Relaxed structures from a DFT study of an O vacancy near the interface of GeO2 on Ge(001)

They can include metastable forms and reference structures, such as a clean host or a free molecule. Learned potentials proposed many of the starting structures, and made any amorphous part.

A periodic cell (Ge124H6O62, charge -1, net moment 1 μB), relaxed in r2SCAN:
192
Lattice="11.3532 0 0 0 11.3532 0 0.4811 -0.3806 28.5721" pbc="T T T"
O 8.246 1.953 0.044
O 4.848 4.704 0.124
O 5.812 0.556 0.54
O 8.516 8.088 0.839
H 11.119 5.465 1.058
Ge 3.965 9.305 1.123
Ge 7.203 1.339 1.349
Ge 2.099 7.5 1.307
Ge 9.641 9.391 1.344
Ge 2.22 1.942 1.5
Ge 4.087 3.871 1.536
Ge 10.211 4.356 1.585
Ge 7.337 7.048 1.742
Ge 0.17 8.381 2.629
Ge 3.074 11.178 2.601
Ge 8.563 11.157 2.699
Ge 0.255 2.778 2.82
Ge 5.855 2.776 2.831
Ge 2.907 5.628 2.757
Ge 5.635 8.44 2.801
Ge 8.71 5.563 3.059
Ge 10.071 1.271 4.082
Ge 1.496 9.927 4.08
Ge 4.429 1.246 4.162
Ge 4.367 6.941 4.241
Ge 7.13 9.841 4.196
Ge 7.213 4.144 4.327
Ge 1.525 4.259 4.28
Ge 10.178 7.06 4.27
Ge 2.918 8.451 5.538
Ge 2.999 2.744 5.557
Ge 8.679 2.676 5.599
Ge 8.64 8.461 5.583
Ge 11.442 11.251 5.583
Ge 0.155 5.631 5.732
Ge 5.774 5.564 5.692
Ge 5.804 11.259 5.669
Ge 1.54 1.334 6.967
Ge 10.063 4.14 7.036
Ge 7.237 7.022 7.014
Ge 4.355 9.819 7.016
Ge 10.039 9.857 7.049
Ge 7.253 1.308 7.063
Ge 4.374 4.123 7.076
Ge 1.583 7.052 7.083
Ge 2.943 -0.088 8.4
Ge 0.152 2.734 8.439
Ge 8.635 5.582 8.418
Ge 5.804 8.418 8.439
Ge 8.646 -0.096 8.5
Ge 5.825 2.726 8.467
Ge 2.981 5.586 8.483
Ge 11.47 8.435 8.463
Ge 4.366 1.305 9.843
Ge 1.561 9.85 9.849
Ge 10.097 1.326 9.886
Ge 1.549 4.15 9.888
Ge 7.236 4.183 9.852
Ge 4.42 6.997 9.891
Ge 10.047 6.985 9.86
Ge 7.206 9.831 9.895
Ge 5.744 -0.11 11.281
Ge 11.523 -0.112 11.286
Ge 2.993 2.729 11.299
Ge 8.678 2.795 11.253
Ge 5.822 5.557 11.304
Ge 11.467 5.572 11.28
Ge 2.992 8.447 11.269
Ge 8.634 8.396 11.297
Ge 7.17 1.4 12.572
Ge 1.564 7.008 12.639
Ge 1.605 1.269 12.721
Ge 4.397 4.158 12.742
Ge 10.079 4.168 12.745
Ge 7.211 6.976 12.732
Ge 10.103 9.813 12.679
Ge 4.358 9.842 12.776
Ge 8.595 -0.031 13.876
Ge 11.551 2.698 14.085
Ge 2.944 5.608 14.093
Ge 11.561 8.386 14.123
Ge 5.826 2.725 14.152
Ge 8.655 5.604 14.164
Ge 5.758 8.375 14.152
Ge 2.972 -0.106 14.278
Ge 10.043 1.245 15.35
Ge 7.295 9.866 15.312
Ge 1.614 4.12 15.503
Ge 7.242 4.165 15.573
Ge 4.258 7.021 15.628
Ge 10.162 6.962 15.563
Ge 4.502 1.266 15.668
Ge 1.546 9.771 15.721
Ge 9.146 8.941 16.563
Ge 10.87 10.756 16.688
Ge 8.938 2.873 16.775
Ge 6.018 -0.224 16.911
Ge 3.321 3.04 16.936
Ge 11.34 5.27 16.894
Ge 5.628 5.46 16.894
O 10.092 4.086 17.309
Ge 2.946 8.408 17.289
O 4.476 4.26 17.543
H 6.906 0.626 17.818
H 0.557 5.643 18.243
O 6.38 6.436 18.186
O 8.393 8.833 18.181
O 10.777 0.16 18.304
O 8.477 2.151 18.334
O 2.511 2.481 18.414
Ge 4.708 9.716 18.406
O 2.089 7.45 18.596
O 3.968 11.069 19.28
O 10.681 7.52 19.354
O 6.77 3.906 19.57
Ge 9.193 8.416 19.675
O 5.505 8.73 19.663
O 1.1 9.775 19.687
Ge 8.28 3.025 19.824
Ge 6.362 7.207 19.762
Ge 0.96 8.036 19.814
Ge 11.057 10.822 19.871
Ge 2.635 2.954 20.091
O 9.658 4.041 20.154
O 3.894 4.136 20.321
O 1.165 3.778 20.524
O 7.967 7.468 20.458
O 9.704 9.88 20.502
Ge 5.551 4.389 20.751
Ge 4.013 0.224 20.939
O 11.462 0.814 20.866
O 5.657 6.122 20.953
O 2.888 1.543 21.081
O 8.095 1.905 21.15
O 5.644 0.731 21.312
Ge 10.968 3.93 21.305
O 1.268 7.631 21.486
O 3.553 10.226 21.934
Ge 6.645 1.896 22.138
O 10.92 5.465 22.09
O 5.965 3.517 22.215
Ge 11.248 1.141 22.57
O 10.627 2.77 22.556
O 5.731 8.41 22.656
Ge 0.471 6.757 22.793
O 10.17 -0.049 23.189
Ge 4.478 9.52 23.232
O 1.357 1.093 23.512
O 3.405 3.029 23.533
O 10.497 7.574 23.64
O 7.748 6.442 23.74
O 7.109 1.481 23.751
O 1.77 6.289 23.869
Ge 6.167 7.204 23.871
H 3.918 3.72 23.97
O 4.719 6.171 24.035
O 5.169 10.868 24.087
O 3.294 8.672 24.203
Ge 2.102 2.356 24.469
O 8.08 10.27 24.539
Ge 9.289 6.731 24.623
Ge 3.224 6.967 24.604
Ge 6.722 0.03 24.654
Ge 9.653 -0.321 24.846
O 0.912 3.585 24.809
O 10.025 5.225 25.105
O 6.144 8.241 25.296
O 10.762 9.858 25.504
H 9.568 0.944 25.675
O 2.711 1.523 25.879
Ge 11.226 4.316 25.994
O 8.85 7.623 26.073
O 6.721 0.52 26.327
O 3.11 6.7 26.322
Ge 7.207 7.899 26.645
O 10.372 3.018 26.823
O 0.537 7.745 26.902
Ge 1.538 0.767 26.985
Ge 11.519 9.431 27.007
O 4.465 10.637 27.047
O 0.875 5.099 27.198
O 1.676 10.339 27.18
O 6.464 6.457 27.279
H 3.991 9.87 27.395
Ge 1.768 6.609 27.494
Ge 6.13 10.766 27.551
O 7.139 9.314 27.662
O 8.03 4.202 27.784
Ge 9.379 3.187 28.288
O 10.517 9.825 28.385
O 1.908 1.551 28.494
Ge 6.837 5.268 28.536

A periodic cell (Ge124H6O62), relaxed in HSE06:
192
Lattice="11.3532 0 0 0 11.3532 0 0.4811 -0.3806 28.5721" pbc="T T T"
O 8.163 1.999 0.02
H 4.308 9.291 0.073
O 4.889 4.712 0.155
O 5.788 0.547 0.558
O 8.553 8.206 0.803
H 11.123 5.455 1.013
Ge 7.186 1.338 1.337
Ge 2.032 7.426 1.315
Ge 9.732 9.445 1.346
Ge 2.267 1.951 1.447
Ge 4.124 3.872 1.544
Ge 10.196 4.364 1.55
Ge 3.845 9.191 1.512
Ge 7.419 7.087 1.667
Ge 0.257 2.765 2.73
Ge 0.18 8.384 2.675
Ge 3.039 11.244 2.673
Ge 8.591 11.178 2.676
Ge 5.875 2.764 2.846
Ge 2.935 5.612 2.773
Ge 5.728 8.365 2.87
Ge 8.735 5.589 3.037
Ge 10.103 1.274 4.056
Ge 1.512 9.91 4.122
Ge 4.48 1.236 4.197
Ge 1.531 4.215 4.239
Ge 7.179 9.858 4.199
Ge 7.24 4.16 4.31
Ge 4.391 6.907 4.278
Ge 10.204 7.042 4.287
Ge 3.015 2.731 5.549
Ge 8.717 2.688 5.577
Ge 2.952 8.44 5.559
Ge 8.67 8.457 5.585
Ge 0.106 11.262 5.588
Ge 5.807 5.544 5.715
Ge 0.184 5.594 5.72
Ge 5.85 11.248 5.692
Ge 1.563 1.333 6.973
Ge 10.086 4.132 7.04
Ge 7.264 7.021 7.017
Ge 4.388 9.813 7.028
Ge 10.064 9.853 7.048
Ge 7.298 1.317 7.057
Ge 4.392 4.105 7.075
Ge 1.606 7.026 7.075
Ge 2.968 -0.091 8.4
Ge 0.174 2.729 8.443
Ge 8.661 5.58 8.418
Ge 5.834 8.412 8.447
Ge 8.677 -0.096 8.499
Ge 5.851 2.716 8.463
Ge 3.005 5.573 8.482
Ge 11.494 8.421 8.453
Ge 4.392 1.299 9.843
Ge 7.257 4.179 9.847
Ge 1.582 9.841 9.839
Ge 10.123 1.322 9.889
Ge 1.571 4.145 9.889
Ge 4.445 6.988 9.887
Ge 10.069 6.983 9.86
Ge 7.233 9.832 9.893
Ge 8.699 2.792 11.247
Ge 0.192 -0.122 11.28
Ge 5.769 -0.115 11.281
Ge 3.014 2.723 11.297
Ge 5.841 5.551 11.299
Ge 11.488 5.569 11.277
Ge 3.014 8.44 11.259
Ge 8.657 8.397 11.296
Ge 7.195 1.397 12.567
Ge 1.584 7.009 12.632
Ge 1.624 1.259 12.714
Ge 4.416 4.154 12.737
Ge 10.099 4.164 12.739
Ge 7.228 6.975 12.722
Ge 10.124 9.813 12.682
Ge 4.377 9.836 12.768
Ge 8.619 -0.029 13.879
Ge 5.844 2.719 14.137
Ge 11.568 2.69 14.076
Ge 2.958 5.606 14.083
Ge 5.775 8.37 14.145
Ge 11.582 8.387 14.116
Ge 8.673 5.604 14.15
Ge 2.986 -0.116 14.27
Ge 7.308 9.867 15.303
Ge 10.06 1.252 15.36
Ge 1.621 4.119 15.489
Ge 10.176 6.967 15.545
Ge 4.513 1.265 15.647
Ge 7.256 4.164 15.552
Ge 4.267 7.021 15.617
Ge 1.553 9.771 15.718
Ge 9.167 8.948 16.55
Ge 10.887 10.767 16.706
Ge 8.945 2.886 16.774
Ge 6.021 -0.223 16.895
Ge 3.329 3.034 16.911
Ge 11.344 5.27 16.878
Ge 5.638 5.452 16.868
O 10.088 4.106 17.298
Ge 2.946 8.399 17.28
O 4.493 4.245 17.495
H 6.909 0.626 17.803
H 0.583 5.655 18.214
O 6.398 6.406 18.162
O 8.421 8.816 18.161
O 10.819 0.139 18.335
O 8.465 2.156 18.318
O 2.53 2.466 18.383
Ge 4.708 9.713 18.381
O 2.093 7.444 18.583
O 10.686 7.506 19.338
O 3.976 11.053 19.268
O 6.761 3.891 19.563
O 5.521 8.712 19.602
Ge 6.372 7.197 19.72
Ge 9.201 8.398 19.657
O 1.105 9.735 19.701
Ge 8.26 3.003 19.818
Ge 0.961 8.002 19.807
Ge 11.078 10.79 19.899
Ge 2.622 2.944 20.056
O 9.65 3.974 20.183
O 3.873 4.131 20.271
O 7.966 7.457 20.424
O 1.136 3.736 20.468
O 9.713 9.851 20.49
Ge 5.522 4.394 20.705
Ge 3.988 0.207 20.92
O 5.648 6.119 20.904
O 11.502 0.727 20.95
O 2.885 1.54 21.048
O 8.041 1.895 21.145
Ge 10.975 3.878 21.307
O 5.603 0.696 21.354
O 1.226 7.583 21.48
O 3.527 10.219 21.92
Ge 6.587 1.91 22.11
O 10.914 5.407 22.091
O 5.906 3.52 22.168
Ge 11.291 1.09 22.64
O 10.712 2.729 22.584
O 5.684 8.384 22.605
Ge 0.418 6.726 22.784
Ge 4.437 9.48 23.202
O 10.188 -0.068 23.271
O 3.321 3.071 23.479
O 1.367 1.044 23.635
O 10.433 7.528 23.625
O 6.982 1.528 23.745
O 7.699 6.391 23.702
Ge 6.112 7.14 23.78
H 3.902 3.719 23.888
O 1.703 6.27 23.878
O 4.662 6.121 23.956
O 3.254 8.614 24.149
O 5.077 10.79 24.156
Ge 2.162 2.315 24.525
Ge 6.604 0.086 24.637
Ge 9.225 6.688 24.606
Ge 3.186 6.919 24.556
O 7.973 10.364 24.566
Ge 9.564 -0.286 24.891
O 1.002 3.515 24.998
O 10.037 5.218 25.095
O 6.039 8.165 25.203
H 9.522 1.001 25.691
O 10.438 9.787 25.672
O 3.052 1.547 25.816
Ge 11.218 4.318 26.019
O 8.706 7.547 26.051
O 6.489 0.612 26.298
O 3.097 6.637 26.279
Ge 7.071 7.92 26.57
O 1.592 10.532 26.557
O 10.347 3.038 26.837
O 0.636 7.884 26.912
Ge 2.782 0.335 27.025
Ge 11.562 9.559 26.954
O 0.778 5.205 27.225
O 6.35 6.533 27.334
Ge 1.768 6.654 27.443
O 4.219 10.769 27.41
O 6.888 9.379 27.516
Ge 5.963 10.879 27.544
O 8.025 4.266 27.746
Ge 9.332 3.21 28.264
O 2.153 1.198 28.4
Ge 6.836 5.315 28.504
O 10.867 9.934 28.513

A periodic cell (Ge124H6O62, charge -1, net moment 1 μB), relaxed in HSE06:
192
Lattice="11.3532 0 0 0 11.3532 0 0.4811 -0.3806 28.5721" pbc="T T T"
O 8.137 2.031 0.019
O 4.95 4.827 0.104
H 4.308 9.287 0.098
O 5.786 0.572 0.575
O 8.576 8.234 0.803
H 11.119 5.444 1.041
Ge 2.038 7.412 1.34
Ge 7.182 1.371 1.361
Ge 4.133 3.888 1.409
Ge 9.752 9.467 1.363
Ge 2.273 1.956 1.467
Ge 3.842 9.176 1.539
Ge 10.186 4.359 1.585
Ge 7.449 7.116 1.678
Ge 0.229 2.728 2.723
Ge 0.183 8.379 2.689
Ge 3.003 11.22 2.659
Ge 8.586 11.189 2.687
Ge 5.834 2.804 2.824
Ge 2.961 5.571 2.751
Ge 5.732 8.356 2.877
Ge 8.723 5.591 3.052
Ge 10.082 1.277 4.08
Ge 1.518 9.894 4.139
Ge 4.461 1.235 4.166
Ge 1.525 4.195 4.214
Ge 7.173 9.857 4.203
Ge 7.222 4.152 4.312
Ge 4.38 6.894 4.273
Ge 10.202 7.037 4.298
Ge 3.005 2.717 5.534
Ge 8.694 2.682 5.589
Ge 2.944 8.422 5.569
Ge 8.661 8.453 5.587
Ge 0.096 11.25 5.589
Ge 5.791 5.535 5.716
Ge 0.19 5.577 5.713
Ge 5.832 11.254 5.679
Ge 1.555 1.324 6.969
Ge 10.08 4.127 7.038
Ge 7.253 7.013 7.016
Ge 4.384 9.807 7.026
Ge 7.277 1.309 7.064
Ge 4.375 4.089 7.072
Ge 1.602 7.009 7.085
Ge 10.056 9.844 7.052
Ge 2.96 -0.101 8.398
Ge 0.166 2.721 8.44
Ge 8.652 5.572 8.416
Ge 5.824 8.405 8.445
Ge 8.662 -0.106 8.498
Ge 5.829 2.702 8.465
Ge 2.992 5.551 8.484
Ge 11.484 8.405 8.452
Ge 4.376 1.289 9.848
Ge 7.244 4.168 9.842
Ge 1.573 9.828 9.836
Ge 10.113 1.311 9.884
Ge 1.563 4.128 9.895
Ge 4.434 6.974 9.882
Ge 10.059 6.972 9.862
Ge 7.224 9.819 9.896
Ge 8.689 2.781 11.242
Ge 5.757 -0.128 11.28
Ge 11.535 -0.134 11.279
Ge 3 2.705 11.307
Ge 5.831 5.539 11.298
Ge 11.478 5.556 11.277
Ge 3.005 8.428 11.255
Ge 8.646 8.384 11.3
Ge 7.187 1.384 12.564
Ge 1.575 6.997 12.63
Ge 1.613 1.243 12.722
Ge 4.406 4.141 12.739
Ge 10.089 4.151 12.738
Ge 7.218 6.961 12.725
Ge 10.115 9.8 12.683
Ge 4.367 9.823 12.768
Ge 8.61 -0.041 13.881
Ge 5.839 2.708 14.135
Ge 11.554 2.674 14.077
Ge 2.949 5.595 14.082
Ge 8.662 5.59 14.149
Ge 5.765 8.357 14.144
Ge 11.574 8.376 14.117
Ge 2.976 -0.134 14.272
Ge 7.301 9.852 15.305
Ge 10.049 1.24 15.366
Ge 1.612 4.106 15.486
Ge 10.167 6.952 15.542
Ge 4.506 1.253 15.64
Ge 7.25 4.15 15.555
Ge 4.258 7.011 15.617
Ge 1.546 9.756 15.724
Ge 9.161 8.934 16.552
Ge 10.879 10.754 16.71
Ge 8.939 2.875 16.78
Ge 3.325 3.023 16.904
Ge 11.337 5.258 16.875
Ge 5.631 5.442 16.864
Ge 6.014 11.123 16.892
O 10.085 4.092 17.309
Ge 2.94 8.384 17.282
O 4.486 4.236 17.497
H 6.902 0.617 17.802
H 0.579 5.651 18.207
O 6.393 6.4 18.159
O 8.424 8.801 18.169
O 10.804 0.128 18.341
O 8.465 2.152 18.332
O 2.535 2.447 18.38
Ge 4.7 9.707 18.376
O 2.097 7.434 18.598
O 3.97 11.045 19.272
O 10.688 7.492 19.362
O 6.759 3.893 19.566
O 5.524 8.712 19.598
Ge 6.367 7.194 19.715
Ge 9.201 8.386 19.665
O 1.098 9.73 19.703
Ge 8.259 3.01 19.824
Ge 0.966 7.997 19.816
Ge 11.071 10.782 19.904
Ge 2.621 2.934 20.049
O 9.643 3.99 20.195
O 3.866 4.126 20.271
O 1.129 3.722 20.448
O 7.961 7.445 20.427
O 9.708 9.841 20.499
Ge 5.515 4.396 20.703
Ge 3.99 0.205 20.921
O 5.633 6.121 20.895
O 11.499 0.718 20.955
O 2.886 1.537 21.05
O 8.043 1.905 21.154
O 5.606 0.709 21.341
Ge 10.98 3.883 21.304
O 1.25 7.588 21.486
O 3.538 10.218 21.927
Ge 6.584 1.917 22.113
O 10.946 5.411 22.088
O 5.9 3.526 22.168
Ge 11.296 1.095 22.645
O 10.714 2.733 22.578
O 5.695 8.388 22.604
Ge 0.451 6.726 22.792
Ge 4.454 9.487 23.21
O 10.183 -0.048 23.284
O 3.329 3.068 23.497
O 1.376 1.049 23.63
O 10.467 7.533 23.623
O 6.982 1.546 23.748
O 7.725 6.413 23.712
Ge 6.141 7.166 23.799
H 3.918 3.703 23.915
O 1.744 6.268 23.873
O 4.697 6.142 23.99
O 5.093 10.815 24.139
O 3.276 8.623 24.162
Ge 2.164 2.313 24.54
Ge 9.256 6.706 24.614
Ge 3.21 6.928 24.581
O 7.984 10.396 24.592
Ge 6.609 0.11 24.655
Ge 9.578 -0.259 24.914
O 0.993 3.512 24.988
O 10.054 5.228 25.097
O 6.085 8.228 25.193
H 9.543 1.03 25.709
O 10.463 9.815 25.676
O 3.046 1.545 25.831
Ge 11.224 4.317 26.031
O 8.757 7.606 26.034
O 6.477 0.651 26.305
O 3.104 6.644 26.296
Ge 7.126 7.989 26.56
O 1.62 10.512 26.553
O 10.361 3.034 26.848
O 0.64 7.879 26.897
Ge 2.786 0.331 27.048
Ge 11.581 9.558 26.963
O 0.792 5.202 27.224
O 6.419 6.591 27.296
O 4.235 10.77 27.4
Ge 1.771 6.658 27.468
O 6.938 9.44 27.51
Ge 5.972 10.914 27.562
O 8.088 4.324 27.72
Ge 9.345 3.229 28.279
O 2.142 1.175 28.417
Ge 6.906 5.386 28.48
O 10.89 9.941 28.518

A periodic cell (Ge124H6O62, charge -2), relaxed in HSE06:
192
Lattice="11.3532 0 0 0 11.3532 0 0.4811 -0.3806 28.5721" pbc="T T T"
O 10.604 10.389 0.045
O 8.182 1.951 0.058
H 4.253 9.293 0.101
O 4.971 5.558 0.472
O 5.807 0.523 0.613
O 8.726 8.348 0.821
Ge 4.154 3.969 0.972
H 11.124 5.352 1.045
Ge 7.166 1.387 1.413
Ge 2.052 7.35 1.396
Ge 9.872 9.568 1.447
Ge 2.257 1.934 1.517
Ge 10.161 4.315 1.631
Ge 7.58 7.226 1.64
Ge 3.829 9.145 1.556
Ge 0.164 2.628 2.743
Ge 5.707 2.887 2.702
Ge 2.973 5.39 2.667
Ge 0.219 8.362 2.75
Ge 2.929 11.158 2.676
Ge 8.569 11.202 2.742
Ge 5.746 8.315 2.848
Ge 8.707 5.602 3.056
Ge 4.45 1.229 4.094
Ge 10.033 1.264 4.152
Ge 1.478 4.151 4.185
Ge 4.354 6.808 4.194
Ge 1.54 9.842 4.214
Ge 7.151 9.82 4.21
Ge 7.171 4.12 4.254
Ge 10.194 7.018 4.319
Ge 2.985 2.687 5.492
Ge 8.634 2.682 5.598
Ge 2.963 8.341 5.569
Ge 8.647 8.43 5.601
Ge 5.799 11.246 5.648
Ge 11.438 11.221 5.613
Ge 0.177 5.537 5.711
Ge 5.775 5.508 5.687
Ge 1.555 1.306 6.964
Ge 4.353 4.06 7.042
Ge 10.05 4.108 7.037
Ge 7.23 6.979 7.008
Ge 4.38 9.774 7.007
Ge 7.237 1.286 7.061
Ge 1.592 6.963 7.086
Ge 10.041 9.82 7.067
Ge 0.151 2.699 8.429
Ge 8.631 5.551 8.418
Ge 5.815 8.382 8.439
Ge 2.95 11.22 8.385
Ge 5.798 2.683 8.46
Ge 2.984 5.513 8.481
Ge 11.477 8.375 8.451
Ge 8.64 11.233 8.495
Ge 4.357 1.263 9.844
Ge 7.222 4.143 9.837
Ge 1.562 9.805 9.831
Ge 10.1 1.292 9.878
Ge 1.547 4.102 9.891
Ge 10.044 6.949 9.861
Ge 4.421 6.95 9.873
Ge 7.211 9.798 9.892
Ge 8.677 2.763 11.237
Ge 5.747 -0.146 11.276
Ge 2.982 2.68 11.303
Ge 5.817 5.52 11.295
Ge 11.467 5.535 11.275
Ge 2.996 8.406 11.25
Ge 8.638 8.367 11.296
Ge 11.522 11.199 11.273
Ge 7.179 1.364 12.562
Ge 1.563 6.98 12.627
Ge 1.597 1.223 12.72
Ge 4.391 4.122 12.731
Ge 10.077 4.132 12.736
Ge 7.21 6.942 12.718
Ge 10.104 9.784 12.681
Ge 4.358 9.804 12.761
Ge 8.604 -0.057 13.885
Ge 5.831 2.694 14.126
Ge 11.542 2.657 14.078
Ge 2.938 5.577 14.078
Ge 8.656 5.576 14.148
Ge 5.763 8.344 14.137
Ge 11.565 8.363 14.116
Ge 2.967 -0.15 14.264
Ge 7.294 9.837 15.309
Ge 10.04 1.225 15.373
Ge 1.601 4.09 15.486
Ge 7.24 4.136 15.549
Ge 10.16 6.941 15.544
Ge 4.5 1.239 15.627
Ge 4.257 6.997 15.603
Ge 1.537 9.747 15.719
Ge 9.159 8.925 16.556
Ge 10.878 10.746 16.723
Ge 8.925 2.863 16.782
Ge 3.323 3.007 16.892
Ge 11.327 5.243 16.875
Ge 5.625 5.432 16.858
Ge 6.005 11.115 16.889
O 10.067 4.085 17.309
Ge 2.943 8.374 17.257
O 4.483 4.222 17.488
H 6.891 0.611 17.8
H 0.567 5.619 18.213
O 6.385 6.394 18.154
O 8.431 8.796 18.179
O 8.459 2.151 18.343
O 10.807 0.113 18.361
O 2.555 2.417 18.376
Ge 4.687 9.706 18.374
O 2.095 7.397 18.55
O 3.953 11.033 19.284
O 10.686 7.457 19.362
O 6.751 3.898 19.566
O 5.527 8.713 19.587
Ge 6.364 7.193 19.708
Ge 9.21 8.366 19.67
O 1.107 9.685 19.663
Ge 8.253 3.018 19.829
Ge 0.977 7.954 19.781
Ge 11.097 10.749 19.913
Ge 2.627 2.932 20.036
O 9.633 4.004 20.205
O 3.849 4.151 20.251
O 1.112 3.689 20.404
O 7.959 7.433 20.424
O 9.733 9.811 20.513
Ge 5.499 4.401 20.696
Ge 3.998 0.206 20.93
O 5.626 6.125 20.89
O 11.578 0.649 20.983
O 2.926 1.565 21.066
O 8.038 1.921 21.164
O 5.622 0.702 21.326
Ge 10.985 3.861 21.297
O 1.303 7.529 21.436
O 3.531 10.237 21.948
Ge 6.575 1.923 22.116
O 10.992 5.372 22.111
O 5.867 3.522 22.157
O 10.71 2.687 22.542
O 5.676 8.403 22.574
Ge 11.351 1.073 22.661
Ge 0.505 6.707 22.768
Ge 4.463 9.508 23.226
O 10.26 -0.072 23.328
O 1.437 1.091 23.632
O 3.292 3.176 23.572
O 10.518 7.549 23.552
O 7.748 6.465 23.669
O 6.967 1.583 23.757
Ge 6.159 7.206 23.784
O 1.789 6.272 23.86
H 3.935 3.738 24.012
O 4.73 6.175 24.022
O 5.111 10.855 24.119
O 3.292 8.641 24.184
Ge 2.152 2.361 24.6
Ge 9.29 6.763 24.555
Ge 3.231 6.947 24.611
O 8.012 10.46 24.6
Ge 6.617 0.146 24.676
Ge 9.597 -0.182 24.951
O 0.893 3.48 25.017
O 10.03 5.28 25.099
O 6.128 8.326 25.131
H 9.53 1.157 25.655
O 10.439 9.945 25.823
O 3.041 1.618 25.896
O 8.847 7.779 25.903
Ge 11.173 4.354 26.062
O 6.492 0.68 26.326
O 3.097 6.647 26.315
Ge 7.215 8.086 26.466
O 1.673 10.532 26.483
O 10.251 3.111 26.868
O 0.662 7.932 26.886
Ge 11.644 9.621 27.015
Ge 2.794 0.356 27.083
O 6.66 6.562 27.051
O 0.763 5.248 27.221
O 4.26 10.794 27.379
Ge 1.761 6.695 27.503
O 6.961 9.46 27.496
Ge 5.988 10.935 27.586
O 7.859 4.141 27.891
Ge 9.278 3.202 28.346
O 2.083 1.086 28.468
Ge 7.028 5.585 28.461
